Relaxed structures from a DFT study of Cl substituting for Ni at the Σ5 (210)[001] symmetric tilt grain boundary in fluorite NiSi2

They can include metastable forms and reference structures, such as a clean host or a free molecule. Learned potentials proposed many of the starting structures, and made any amorphous part.

A periodic cell (84 Ni and 168 Si atoms), relaxed in r2SCAN with the first 42 atoms held:
252
Lattice="10.7722 0 0 5.3861 12.0437 0 0 0 25.7388" pbc="T T T"
Si 12.147 4.046 0.102
Si 4.014 4.057 0.12
Ni 2.696 5.966 0.09
Si 9.455 10.068 0.102
Si 12.093 10.079 0.12
Ni 10.775 11.988 0.09
Si 9.263 4.115 0.163
Si 6.57 10.136 0.163
Si 6.797 3.93 0.279
Si 14.876 9.952 0.279
Ni 10.621 0.058 0.409
Ni 7.928 6.08 0.409
Si 1.195 1.73 1.262
Si 4.316 1.717 1.298
Si 9.155 1.817 1.287
Si 12.395 7.739 1.298
Si 6.462 7.84 1.287
Si 9.274 7.751 1.262
Ni 6.696 1.787 1.36
Ni 4.003 7.809 1.36
Ni 10.716 3.628 1.915
Ni 8.023 9.65 1.915
Ni 5.268 3.761 1.99
Ni 13.347 9.783 1.99
Si 3.988 5.501 23.761
Si 6.817 5.533 23.784
Si 9.336 5.643 23.813
Si 12.13 5.596 23.805
Si 12.068 11.523 23.761
Si 9.437 11.618 23.805
Si 14.896 11.555 23.784
Si 6.643 11.665 23.813
Ni 5.478 3.757 24.126
Ni 10.667 3.772 24.136
Ni 7.974 9.794 24.136
Ni 13.557 9.779 24.126
Si 9.615 1.795 24.716
Si 6.922 7.817 24.716
Si 6.573 1.77 24.83
Si 3.88 7.792 24.83
Si 2.765 2.062 25.245
Si 10.844 8.084 25.245
Si 12.136 5.446 2.301
Si 3.981 5.641 2.288
Si 9.445 11.467 2.308
Si 12.062 11.663 2.291
Si 6.718 5.473 2.423
Si 9.371 5.473 2.357
Si 6.676 11.495 2.356
Si 14.798 11.495 2.422
Ni 2.695 1.21 3.015
Ni 10.777 7.232 3.015
Ni 8.15 1.216 3.221
Ni 5.457 7.244 3.21
Si 6.714 2.992 3.594
Si 12.105 3.008 3.65
Si 9.42 9.034 3.647
Si 14.792 9.017 3.595
Si 4.004 3.03 3.686
Si 9.448 3.016 3.736
Si 6.757 9.039 3.734
Si 12.083 9.056 3.689
Ni 2.648 4.869 4.141
Ni 8.1 4.84 4.196
Ni 5.406 10.862 4.194
Ni 10.736 10.893 4.15
Si 1.375 0.587 4.834
Si 4.018 0.608 4.828
Si 9.459 6.608 4.835
Si 12.096 6.632 4.834
Si 6.731 0.584 4.882
Si 9.458 0.576 4.905
Si 4.024 6.613 4.854
Si 6.771 6.606 4.886
Ni 5.375 2.387 5.477
Ni 10.821 2.377 5.508
Ni 8.141 8.403 5.5
Ni 13.448 8.413 5.48
Si 4.021 4.221 5.973
Si 6.738 4.189 5.992
Si 9.441 4.2 6.012
Si 12.134 4.223 5.991
Si 6.755 10.222 6.004
Si 9.449 10.248 6
Si 12.102 10.246 5.995
Si 14.819 10.213 5.993
Ni 5.382 5.979 6.632
Ni 10.783 5.991 6.646
Ni 8.089 12.012 6.638
Ni 13.471 11.991 6.684
Si 6.748 7.756 7.245
Si 1.364 1.748 7.273
Si 9.444 1.738 7.271
Si 4.057 1.754 7.26
Si 6.733 1.757 7.277
Si 4.037 7.784 7.261
Si 9.447 7.78 7.275
Si 12.119 7.802 7.276
Ni 2.697 3.592 7.759
Ni 8.092 3.573 7.769
Ni 5.413 9.594 7.753
Ni 10.774 9.628 7.777
Si 6.724 5.343 8.435
Si 4.051 5.372 8.421
Si 9.439 5.358 8.434
Si 12.115 5.369 8.435
Si 6.755 11.384 8.433
Si 9.424 11.403 8.441
Si 14.818 11.35 8.478
Si 12.153 11.368 8.506
Ni 8.078 7.124 9.048
Ni 5.402 1.111 9.066
Ni 10.794 1.096 9.072
Ni 13.459 7.152 9.059
Si 4.07 2.952 9.549
Si 6.763 8.96 9.542
Si 9.435 2.912 9.56
Si 1.343 2.957 9.563
Si 4.08 8.974 9.624
Si 9.407 8.997 9.564
Si 12.1 8.995 9.644
Si 6.75 2.951 9.662
Ni 5.372 4.743 10.176
Ni 10.773 4.731 10.247
Ni 13.5 10.727 10.269
Ni 8.084 10.802 10.252
Si 4.052 6.538 10.84
Si 6.731 0.429 10.938
Si 4.109 0.523 10.903
Si 9.335 6.497 10.903
Si 12.133 6.553 10.857
Si 9.504 0.383 10.969
Si 1.304 0.534 10.951
Si 6.806 6.338 10.992
Ni 8.151 2.251 11.287
Ni 2.693 2.353 11.283
Ni 5.496 8.268 11.262
Ni 10.662 8.272 11.268
Si 6.552 10.241 11.85
Si 4.066 4.192 11.907
Si 9.166 4.237 11.861
Si 12.19 4.247 11.987
Si 9.562 10.262 11.974
Si 13.379 9.967 12.378
Ni 2.72 6.01 12.839
Ni 5.392 0.022 12.926
Si 9.584 1.907 13.043
Si 6.653 2.06 12.997
Si 6.889 7.924 13.031
Si 12.162 7.948 12.989
Si 4.006 7.984 12.974
Si 4.157 1.975 13.055
Si 1.276 2.079 13.151
Si 9.33 8.084 13.15
Ni 5.56 11.983 13.201
Ni 8.107 5.902 13.298
Si 6.785 4.196 14.099
Si 14.97 10.322 14.114
Si 9.622 4.191 14.186
Si 7.015 10.217 14.153
Ni 9.468 10.236 14.24
Si 11.83 10.305 14.17
Ni 12.153 4.235 14.257
Si 3.763 4.287 14.266
Ni 8.178 2.349 14.824
Ni 10.883 8.239 14.847
Ni 5.441 8.425 14.783
Ni 2.811 2.241 14.86
Si 4.102 0.355 15.179
Si 9.497 0.522 15.237
Si 6.717 0.569 15.154
Si 12.177 6.376 15.18
Si 4.029 6.613 15.202
Si 6.776 6.563 15.233
Si 1.358 0.526 15.287
Si 9.408 6.54 15.288
Ni 5.371 4.798 15.861
Ni 13.453 10.815 15.875
Ni 10.691 4.789 16.096
Ni 8.008 10.807 16.092
Si 1.363 3.014 16.475
Si 6.753 3.004 16.509
Si 4.045 9.031 16.519
Si 9.449 9.031 16.467
Si 4.069 2.97 16.585
Si 9.415 2.983 16.628
Si 6.707 9.011 16.606
Si 12.139 8.998 16.556
Ni 5.429 1.145 17.019
Ni 13.503 7.17 17.023
Ni 10.767 1.153 17.076
Ni 8.055 7.191 17.076
Si 4.054 5.397 17.701
Si 6.697 5.417 17.698
Si 12.12 5.431 17.749
Si 12.14 11.428 17.699
Si 14.773 11.441 17.704
Si 9.434 11.454 17.747
Si 9.39 5.436 17.782
Si 6.708 11.445 17.784
Ni 2.698 3.625 18.363
Ni 8.018 3.632 18.375
Ni 5.326 9.65 18.373
Ni 10.784 9.653 18.353
Si 1.341 1.82 18.874
Si 4.058 1.792 18.865
Si 6.706 1.789 18.872
Si 9.406 1.807 18.881
Si 4.012 7.812 18.874
Si 6.709 7.832 18.883
Si 9.416 7.849 18.867
Si 12.134 7.82 18.858
Ni 2.703 0.046 19.549
Ni 8.063 0.019 19.512
Ni 5.367 6.038 19.503
Ni 10.776 6.074 19.546
Si 6.705 4.257 20.143
Si 9.41 4.284 20.119
Si 6.72 10.302 20.119
Si 9.43 10.282 20.149
Si 14.784 10.28 20.141
Si 4.018 4.244 20.163
Si 12.118 4.263 20.15
Si 12.1 10.269 20.16
Ni 5.372 2.414 20.647
Ni 10.745 2.447 20.629
Ni 13.451 8.437 20.645
Ni 8.054 8.468 20.63
Si 6.728 0.638 21.308
Si 1.35 0.696 21.336
Si 9.401 0.656 21.3
Si 4.033 6.658 21.306
Si 6.708 6.676 21.295
Si 9.429 6.718 21.337
Si 4.008 0.67 21.374
Si 12.085 6.694 21.371
Ni 8.074 4.923 21.904
Ni 5.381 10.945 21.902
Ni 2.677 4.9 21.951
Ni 10.759 10.92 21.951
Si 6.743 3.055 22.428
Si 9.397 3.095 22.411
Si 6.704 9.117 22.411
Si 14.823 9.077 22.427
Si 4.041 3.048 22.512
Si 12.078 3.084 22.508
Si 9.385 9.105 22.509
Si 12.121 9.069 22.511
Ni 2.653 1.309 23.137
Ni 8.07 1.267 23.111
Ni 5.377 7.288 23.107
Ni 10.734 7.331 23.138

A slab (1 Cl, 83 Ni and 168 Si atoms), relaxed in r2SCAN with the first 42 atoms held:
252
Lattice="10.7722 0 0 5.3861 12.0437 0 0 0 38.74" pbc="T T F"
Si 4.012 5.509 17.195
Si 6.872 5.541 17.186
Si 9.374 5.605 17.165
Si 12.158 5.59 17.237
Si 12.091 11.531 17.195
Si 6.681 11.626 17.165
Si 9.465 11.612 17.237
Si 14.951 11.562 17.186
Ni 5.518 3.776 17.561
Ni 10.69 3.77 17.592
Ni 7.997 9.792 17.592
Ni 13.597 9.798 17.561
Si 9.658 1.778 18.172
Si 6.965 7.8 18.172
Si 6.601 1.78 18.279
Si 3.908 7.803 18.279
Si 2.777 2.06 18.673
Si 10.856 8.082 18.673
Si 12.164 4.05 19.293
Si 4.039 4.059 19.288
Ni 2.717 5.968 19.281
Si 9.471 10.072 19.293
Si 12.118 10.081 19.288
Ni 10.796 11.989 19.281
Si 9.286 4.133 19.361
Si 6.593 10.155 19.361
Si 6.804 3.947 19.474
Si 14.883 9.969 19.474
Ni 10.624 0.05 19.753
Ni 7.931 6.073 19.753
Si 1.223 1.742 20.458
Si 4.324 1.721 20.476
Ni 6.716 1.801 20.549
Si 9.167 1.834 20.487
Si 12.403 7.743 20.476
Ni 4.023 7.823 20.549
Si 9.302 7.764 20.458
Si 6.474 7.856 20.487
Ni 10.736 3.636 21.116
Ni 8.043 9.658 21.116
Ni 5.267 3.76 21.173
Ni 13.346 9.782 21.173
Cl 9.584 5.071 5.687
Si 9.414 1.647 6.453
Si 7.091 8.092 6.451
Si 1.04 2.093 6.746
Ni 5.384 12.038 7.157
Si 10.042 3.841 7.323
Si 8.936 9.266 7.357
Si 6.534 4.174 7.553
Si 12.452 9.979 7.581
Si 6.631 10.196 7.559
Si 14.813 10.169 7.587
Si 4.059 4.202 7.67
Ni 12.357 4.222 7.722
Ni 10.446 10.868 7.72
Ni 8.005 2.414 8.12
Ni 2.831 2.29 8.233
Ni 5.394 8.318 8.21
Ni 10.903 8.367 8.208
Si 6.929 6.51 8.482
Si 12.218 6.474 8.534
Si 6.671 0.444 8.596
Si 3.964 6.56 8.626
Si 4.123 0.572 8.704
Si 9.401 6.641 8.695
Si 1.471 0.534 8.758
Si 9.338 0.598 8.764
Ni 10.667 4.795 9.345
Ni 8.209 10.721 9.299
Ni 5.389 4.866 9.515
Ni 13.538 10.823 9.508
Si 1.37 3.053 9.849
Si 6.728 3.032 9.898
Si 9.393 2.966 9.896
Si 4.077 8.976 9.939
Si 6.747 9 9.929
Si 4.094 3.008 9.966
Si 9.503 8.953 9.956
Si 12.165 9.013 9.971
Ni 10.825 1.175 10.529
Ni 13.453 7.193 10.538
Ni 5.436 1.205 10.554
Ni 8.08 7.223 10.588
Si 9.432 5.424 11.116
Si 12.089 5.419 11.076
Si 6.805 11.404 11.082
Si 9.468 11.444 11.106
Si 6.753 5.437 11.185
Si 4.04 5.46 11.184
Si 12.141 11.454 11.159
Si 14.861 11.457 11.201
Ni 8.108 3.602 11.748
Ni 2.695 3.637 11.761
Ni 5.423 9.642 11.762
Ni 10.794 9.651 11.8
Si 1.361 1.833 12.309
Si 4.061 1.822 12.31
Si 6.757 1.814 12.319
Si 9.461 1.809 12.304
Si 4.053 7.821 12.303
Si 6.745 7.832 12.338
Si 12.142 7.826 12.316
Si 9.436 7.851 12.351
Ni 2.719 0.026 12.909
Ni 10.791 6.054 12.931
Ni 8.09 0.035 12.972
Ni 5.391 6.052 12.995
Si 6.743 4.249 13.514
Si 9.455 4.261 13.51
Si 6.767 10.286 13.527
Si 14.829 10.276 13.524
Si 4.037 4.251 13.572
Si 12.132 4.259 13.561
Si 9.44 10.278 13.575
Si 12.139 10.273 13.583
Ni 5.401 2.436 14.085
Ni 10.778 2.446 14.092
Ni 13.496 8.448 14.081
Ni 8.085 8.469 14.114
Si 1.381 0.681 14.726
Si 6.753 0.654 14.749
Si 9.429 0.664 14.744
Si 9.459 6.703 14.746
Si 4.038 0.671 14.755
Si 4.062 6.667 14.767
Si 6.731 6.683 14.753
Si 12.118 6.691 14.762
Ni 8.097 4.901 15.272
Ni 5.405 10.927 15.283
Ni 2.695 4.898 15.372
Ni 10.782 10.925 15.37
Si 4.076 3.061 15.943
Si 6.771 3.059 15.857
Si 9.424 3.096 15.853
Si 4.081 9.077 15.86
Si 6.728 9.119 15.863
Si 12.161 9.079 15.94
Si 12.105 3.087 15.951
Si 9.417 9.112 15.96
Ni 2.689 1.301 16.541
Ni 10.772 7.326 16.548
Ni 8.095 1.274 16.563
Ni 5.402 7.296 16.573
Si 12.157 5.449 21.508
Si 4.001 5.648 21.487
Si 9.464 11.47 21.507
Si 12.081 11.669 21.488
Si 9.384 5.472 21.585
Si 6.691 11.493 21.585
Si 6.712 5.464 21.665
Si 14.791 11.485 21.666
Ni 2.716 1.216 22.196
Ni 10.795 7.238 22.196
Ni 8.157 1.228 22.425
Ni 5.464 7.25 22.425
Si 1.356 3.011 22.843
Si 6.722 3.004 22.782
Si 9.435 9.033 22.843
Si 14.801 9.026 22.782
Si 4.016 3.033 22.877
Si 9.463 3.026 22.933
Si 6.77 9.048 22.933
Si 12.095 9.055 22.877
Ni 8.104 4.832 23.441
Ni 2.672 4.867 23.365
Ni 5.411 10.853 23.441
Ni 10.751 10.889 23.364
Si 1.389 0.596 24.015
Si 4.038 0.62 24.006
Si 9.468 6.618 24.016
Si 12.117 6.642 24.006
Si 6.736 0.591 24.079
Si 9.473 0.591 24.109
Si 4.043 6.613 24.079
Si 6.78 6.613 24.11
Ni 5.387 2.395 24.643
Ni 13.466 8.416 24.643
Ni 10.85 2.389 24.691
Ni 8.157 8.411 24.691
Si 4.048 4.213 25.195
Si 6.739 4.181 25.232
Si 9.46 4.191 25.241
Si 12.16 4.219 25.221
Si 6.767 10.213 25.241
Si 9.467 10.241 25.221
Si 12.127 10.235 25.195
Si 14.818 10.203 25.232
Ni 10.802 6.004 25.789
Ni 8.11 12.026 25.789
Ni 5.393 5.978 25.87
Ni 13.472 12 25.869
Si 4.072 1.769 26.445
Si 12.151 7.791 26.445
Si 1.395 1.757 26.468
Si 6.737 1.776 26.458
Si 9.444 1.756 26.452
Si 4.044 7.798 26.458
Si 6.751 7.778 26.452
Si 9.474 7.779 26.468
Ni 2.746 3.577 27.004
Ni 8.096 3.551 27.009
Ni 5.403 9.572 27.009
Ni 10.825 9.599 27.003
Si 9.424 5.381 27.587
Si 12.162 5.386 27.581
Si 6.731 11.403 27.587
Si 9.469 11.408 27.581
Si 6.748 5.339 27.678
Si 4.069 5.362 27.678
Si 12.148 11.384 27.678
Si 14.828 11.361 27.677
Ni 10.785 1.12 28.191
Ni 5.409 1.159 28.22
Ni 8.092 7.142 28.191
Ni 13.488 7.181 28.22
Si 1.337 2.936 28.802
Si 9.416 8.958 28.802
Si 4.051 2.943 28.889
Si 9.451 2.913 28.852
Si 6.758 8.934 28.852
Si 12.13 8.965 28.889
Si 6.77 2.967 28.96
Si 4.077 8.989 28.96
Ni 10.787 4.751 29.221
Ni 8.094 10.773 29.22
Ni 5.402 4.742 29.411
Ni 13.481 10.764 29.411
Si 3.985 0.49 29.995
Si 6.825 0.529 30.021
Si 12.064 6.512 29.996
Si 4.132 6.551 30.021
Si 9.498 0.49 30.105
Si 6.805 6.512 30.105
Si 1.238 0.382 30.211
Si 9.317 6.404 30.212
Ni 2.581 2.253 30.549
Ni 10.66 8.275 30.549
Ni 8.193 2.323 30.626
Ni 5.5 8.345 30.626
Si 9.596 4.099 31.179
Si 12.043 4.114 31.161
Si 6.903 10.121 31.179
Si 9.35 10.136 31.16
Si 4.048 4.039 31.254
Si 12.127 10.061 31.254
Ni 2.7 5.903 31.626
Ni 10.779 11.925 31.626
Si 6.528 1.871 32.074
Si 3.835 7.893 32.074
Si 4.156 1.774 32.237
Si 12.235 7.796 32.237

A slab (1 Cl, 83 Ni and 168 Si atoms), relaxed in r2SCAN with the first 42 atoms held:
252
Lattice="10.7722 0 0 5.3861 12.0437 0 0 0 38.74" pbc="T T F"
Si 4.012 5.509 17.195
Si 6.872 5.541 17.186
Si 9.374 5.605 17.165
Si 12.158 5.59 17.237
Si 12.091 11.531 17.195
Si 6.681 11.626 17.165
Si 9.465 11.612 17.237
Si 14.951 11.562 17.186
Ni 5.518 3.776 17.561
Ni 10.69 3.77 17.592
Ni 7.997 9.792 17.592
Ni 13.597 9.798 17.561
Si 9.658 1.778 18.172
Si 6.965 7.8 18.172
Si 6.601 1.78 18.279
Si 3.908 7.803 18.279
Si 2.777 2.06 18.673
Si 10.856 8.082 18.673
Si 12.164 4.05 19.293
Si 4.039 4.059 19.288
Ni 2.717 5.968 19.281
Si 9.471 10.072 19.293
Si 12.118 10.081 19.288
Ni 10.796 11.989 19.281
Si 9.286 4.133 19.361
Si 6.593 10.155 19.361
Si 6.804 3.947 19.474
Si 14.883 9.969 19.474
Ni 10.624 0.05 19.753
Ni 7.931 6.073 19.753
Si 1.223 1.742 20.458
Si 4.324 1.721 20.476
Ni 6.716 1.801 20.549
Si 9.167 1.834 20.487
Si 12.403 7.743 20.476
Ni 4.023 7.823 20.549
Si 9.302 7.764 20.458
Si 6.474 7.856 20.487
Ni 10.736 3.636 21.116
Ni 8.043 9.658 21.116
Ni 5.267 3.76 21.173
Ni 13.346 9.782 21.173
Si 9.517 1.738 6.508
Si 6.822 7.759 6.507
Si 1.121 2.017 6.763
Si 9.197 8.042 6.765
Ni 8.137 5.954 7.137
Ni 5.445 11.974 7.137
Si 9.698 4.136 7.478
Si 6.624 4.196 7.548
Si 7.006 10.156 7.478
Si 14.702 10.218 7.548
Si 4.1 4.178 7.63
Si 12.178 10.2 7.631
Ni 12.172 4.109 7.698
Ni 9.483 10.134 7.699
Ni 8.036 2.371 8.143
Ni 5.342 8.392 8.143
Ni 2.887 2.253 8.203
Ni 10.965 8.275 8.203
Si 12.219 6.391 8.55
Si 4.14 0.37 8.55
Si 6.697 0.511 8.59
Si 4.003 6.533 8.589
Si 1.442 0.541 8.798
Si 9.408 0.557 8.764
Si 6.715 6.58 8.765
Si 9.52 6.562 8.798
Ni 5.394 4.839 9.513
Ni 10.762 4.782 9.516
Ni 8.069 10.803 9.516
Ni 13.472 10.861 9.513
Si 1.409 3.006 9.841
Si 9.488 9.028 9.842
Si 6.737 3.007 9.899
Si 9.412 2.984 9.894
Si 4.044 9.029 9.899
Si 6.718 9.006 9.894
Si 4.093 2.991 9.952
Si 12.172 9.013 9.952
Ni 5.423 1.169 10.507
Ni 13.502 7.19 10.507
Ni 10.792 1.21 10.558
Ni 8.099 7.232 10.558
Si 4.044 5.434 11.185
Si 6.76 5.442 11.185
Si 9.428 5.426 11.175
Si 12.16 5.429 11.154
Si 6.735 11.448 11.175
Si 9.467 11.451 11.155
Si 12.123 11.456 11.185
Si 14.839 11.464 11.185
Ni 8.085 3.612 11.747
Ni 5.392 9.634 11.748
Ni 2.723 3.621 11.784
Ni 10.802 9.643 11.785
Si 1.362 1.839 12.322
Si 4.071 1.803 12.291
Si 6.748 1.801 12.296
Si 9.443 1.827 12.323
Si 4.055 7.822 12.296
Si 6.75 7.848 12.322
Si 12.151 7.824 12.291
Si 9.441 7.861 12.322
Ni 2.72 0.042 12.957
Ni 8.092 0.036 12.978
Ni 5.399 6.058 12.978
Ni 10.799 6.064 12.957
Si 6.737 4.248 13.524
Si 9.454 4.261 13.517
Si 6.761 10.283 13.517
Si 14.816 10.27 13.524
Si 4.057 4.247 13.581
Si 12.136 4.255 13.565
Si 9.443 10.277 13.565
Si 12.136 10.269 13.581
Ni 5.41 2.418 14.077
Ni 10.777 2.451 14.102
Ni 13.489 8.441 14.077
Ni 8.084 8.473 14.102
Si 1.378 0.691 14.747
Si 9.43 0.666 14.745
Si 6.737 6.687 14.745
Si 9.457 6.713 14.746
Si 6.756 0.646 14.756
Si 4.039 0.672 14.778
Si 4.063 6.668 14.756
Si 12.118 6.694 14.777
Ni 8.098 4.904 15.271
Ni 5.405 10.926 15.272
Ni 2.702 4.897 15.369
Ni 10.781 10.919 15.37
Si 4.079 3.053 15.941
Si 6.773 3.056 15.857
Si 9.422 3.098 15.859
Si 4.08 9.077 15.856
Si 6.729 9.12 15.859
Si 12.158 9.075 15.941
Si 12.105 3.087 15.955
Si 9.412 9.109 15.955
Ni 2.688 1.305 16.555
Ni 8.096 1.273 16.565
Ni 5.403 7.295 16.565
Ni 10.767 7.327 16.554
Si 12.157 5.45 21.51
Si 4.002 5.647 21.488
Si 9.463 11.471 21.505
Si 12.083 11.672 21.482
Si 9.383 5.471 21.588
Si 6.691 11.493 21.583
Si 6.71 5.465 21.666
Si 14.79 11.487 21.661
Ni 2.716 1.217 22.197
Ni 10.796 7.239 22.19
Ni 8.161 1.232 22.422
Ni 5.46 7.25 22.43
Si 1.355 3.013 22.846
Si 6.723 3.005 22.781
Si 9.437 9.033 22.837
Si 14.798 9.025 22.791
Si 4.017 3.034 22.878
Si 9.463 3.03 22.938
Si 6.768 9.05 22.926
Si 12.1 9.05 22.884
Ni 8.098 4.834 23.444
Ni 2.674 4.867 23.366
Ni 5.411 10.856 23.431
Ni 10.755 10.891 23.358
Si 1.386 0.598 24.016
Si 4.039 0.62 24.005
Si 9.469 6.618 24.009
Si 12.115 6.641 24.002
Si 6.741 0.593 24.072
Si 9.479 0.596 24.105
Si 4.045 6.609 24.089
Si 6.773 6.612 24.118
Ni 5.393 2.395 24.643
Ni 10.852 2.393 24.697
Ni 8.155 8.411 24.676
Ni 13.463 8.406 24.67
Si 4.053 4.213 25.193
Si 6.742 4.183 25.24
Si 9.457 4.191 25.244
Si 12.165 4.221 25.229
Si 6.765 10.212 25.23
Si 9.468 10.238 25.212
Si 12.132 10.243 25.189
Si 14.819 10.206 25.217
Ni 10.801 6 25.772
Ni 8.105 12.02 25.784
Ni 5.388 5.979 25.895
Ni 13.484 12.005 25.858
Si 4.073 1.758 26.435
Si 6.753 7.79 26.438
Si 9.478 7.784 26.448
Si 1.405 1.761 26.469
Si 6.744 1.77 26.452
Si 9.454 1.758 26.463
Si 4.03 7.792 26.491
Si 12.142 7.77 26.473
Ni 2.76 3.57 26.998
Ni 8.099 3.551 27.023
Ni 5.398 9.58 26.989
Ni 10.825 9.602 26.982
Si 9.439 5.396 27.584
Si 12.151 5.378 27.588
Si 6.744 11.397 27.595
Si 9.466 11.391 27.569
Si 6.753 5.345 27.696
Si 4.064 5.355 27.701
Si 12.156 11.38 27.657
Si 14.847 11.386 27.664
Ni 5.413 1.137 28.212
Ni 10.816 1.138 28.208
Ni 8.096 7.16 28.162
Ni 13.452 7.159 28.285
Si 1.359 2.968 28.828
Si 6.741 8.925 28.837
Si 9.461 8.923 28.817
Si 4.054 2.926 28.859
Si 9.454 2.912 28.87
Si 6.768 2.955 28.947
Si 4.075 8.983 28.908
Si 12.141 8.988 28.859
Ni 10.779 4.763 29.224
Ni 8.108 10.736 29.23
Ni 5.415 4.747 29.446
Ni 13.507 10.777 29.384
Si 3.955 0.49 29.965
Si 6.838 0.517 30.023
Si 4.099 6.522 30.023
Si 9.506 0.505 30.094
Si 6.848 6.547 30.081
Si 1.264 0.396 30.243
Si 9.317 6.421 30.184
Si 12.37 6.452 30.428
Ni 10.755 8.191 30.529
Ni 2.624 2.31 30.595
Ni 8.172 2.327 30.628
Ni 5.449 8.319 30.597
Si 9.573 4.129 31.161
Si 12.009 4.135 31.157
Si 6.899 10.076 31.175
Si 9.374 10.089 31.155
Si 12.089 10.109 31.179
Si 4.491 3.676 31.257
Ni 10.747 11.91 31.582
Si 6.388 1.973 31.991
Si 3.767 7.731 32.07
Si 4.041 1.555 32.303
Si 12.222 8.071 32.435
Cl 4.445 6.56 33.653
